Relaxed structures: Im-3m Nb(110) on P63/mmc VP(10-10)

8 cells of Nb(110) on 3 of VP(10-10), with [001] along [1-210]; the film is strained by −0.3% and −4.8% in the plane and +3.9% along its normal. The learned potential PET-MAD placed the film on the substrate, for up to three pairs of terminations. DFT then relaxed up to 6 Å on each side of the interface, with the rest of the substrate held and the rest of the film rigid, and the same atoms of each slab alone.

The interface (Nb40P30V30), relaxed in r2SCAN+rVV10:
100
Lattice="3.1373 0 0 0 18.5859 0 0 0 38.4" pbc="T T F"
P 1.565 1.548 7.287
P 1.565 7.744 7.287
P 1.565 13.939 7.287
V 3.133 0.105 8.353
V 3.134 2.99 8.354
V 3.133 6.3 8.353
V 3.134 9.186 8.354
V 3.133 12.495 8.353
V 3.134 15.381 8.354
P 1.567 4.646 9.035
P 1.567 10.842 9.035
P 1.567 17.037 9.035
P 0 1.548 10.118
P 0 7.743 10.118
P 0 13.938 10.118
V 1.567 3.119 10.951
V 1.567 6.171 10.95
V 1.567 9.315 10.951
V 1.567 12.367 10.95
V 1.567 15.51 10.951
V 1.567 18.562 10.95
P 3.137 4.646 11.853
P 3.137 10.842 11.853
P 3.137 17.037 11.853
P 1.569 1.549 12.746
P 1.569 7.744 12.746
P 1.569 13.939 12.746
V 0 0 13.652
V 0 3.098 13.652
V 0 6.195 13.652
V 0 9.293 13.652
V 0 12.391 13.652
V 0 15.488 13.652
P 1.569 4.646 14.557
P 1.569 10.842 14.557
P 1.569 17.037 14.557
P 3.106 7.745 15.427
P 0.018 1.554 15.48
P 0.018 13.936 15.48
V 1.53 6.183 16.302
V 1.53 9.307 16.302
V 1.608 0.022 16.407
V 1.572 3.089 16.393
V 1.571 12.402 16.392
V 1.608 15.468 16.408
P 3.109 4.626 17.232
P 3.108 10.865 17.231
P 0.053 17.038 17.254
P 1.455 7.746 18.035
P 1.636 1.606 18.316
P 1.635 13.886 18.315
V 3.019 6.26 18.86
V 3.018 9.233 18.861
V 0.173 15.51 19.031
V 0.173 18.568 19.028
V 3.055 3.249 19.192
V 3.052 12.243 19.19
P 1.787 17.04 19.905
P 1.437 4.934 19.952
P 1.436 10.561 19.952
Nb 1.37 7.749 20.677
Nb 2.149 0.771 21.396
Nb 2.151 14.735 21.402
Nb 1.05 3.089 21.68
Nb 1.048 12.415 21.674
Nb 2.946 5.514 21.805
Nb 2.946 9.989 21.807
Nb 0.325 17.047 21.804
Nb 2.526 7.755 23.867
Nb 0.745 0.785 23.992
Nb 2.494 12.429 24.049
Nb 0.745 14.724 23.993
Nb 2.494 3.081 24.052
Nb 2.201 17.048 24.12
Nb 1.03 5.394 24.154
Nb 1.03 10.118 24.155
Nb 2.42 0.786 26.476
Nb 0.851 3.109 26.476
Nb 2.42 5.432 26.476
Nb 0.851 7.756 26.476
Nb 2.42 10.079 26.476
Nb 0.851 12.402 26.476
Nb 2.42 14.725 26.476
Nb 0.851 17.049 26.476
Nb 0.848 0.788 28.891
Nb 2.417 3.111 28.891
Nb 0.848 5.434 28.891
Nb 2.417 7.758 28.891
Nb 0.848 10.081 28.891
Nb 2.417 12.404 28.891
Nb 0.848 14.727 28.891
Nb 2.417 17.05 28.891
Nb 2.411 0.785 31.196
Nb 0.842 3.108 31.196
Nb 2.411 5.432 31.196
Nb 0.842 7.755 31.196
Nb 2.411 10.078 31.196
Nb 0.842 12.401 31.196
Nb 2.411 14.725 31.196
Nb 0.842 17.048 31.196

The strained slab of Im-3m Nb(110) alone (Nb40), relaxed in r2SCAN+rVV10:
40
Lattice="3.1373 0 0 0 18.5859 0 0 0 23.04" pbc="T T F"
Nb 2.452 0.81 6.764
Nb 0.883 3.135 6.767
Nb 2.451 5.458 6.761
Nb 0.882 7.78 6.767
Nb 2.451 10.107 6.764
Nb 0.884 12.426 6.763
Nb 2.453 14.752 6.767
Nb 0.884 17.075 6.762
Nb 0.886 0.811 9.093
Nb 2.454 3.135 9.094
Nb 0.886 5.457 9.092
Nb 2.454 7.781 9.094
Nb 0.886 10.104 9.092
Nb 2.455 12.427 9.092
Nb 0.887 14.751 9.094
Nb 2.455 17.074 9.092
Nb 2.46 0.811 11.517
Nb 0.892 3.134 11.517
Nb 2.46 5.457 11.517
Nb 0.892 7.781 11.517
Nb 2.46 10.104 11.517
Nb 0.892 12.427 11.517
Nb 2.46 14.75 11.517
Nb 0.892 17.074 11.517
Nb 0.889 0.813 13.932
Nb 2.457 3.136 13.932
Nb 0.889 5.46 13.932
Nb 2.457 7.783 13.932
Nb 0.889 10.106 13.932
Nb 2.457 12.429 13.932
Nb 0.889 14.752 13.932
Nb 2.457 17.076 13.932
Nb 2.451 0.81 16.237
Nb 0.883 3.134 16.237
Nb 2.451 5.457 16.237
Nb 0.883 7.78 16.237
Nb 2.451 10.103 16.237
Nb 0.883 12.426 16.237
Nb 2.451 14.75 16.237
Nb 0.883 17.073 16.237
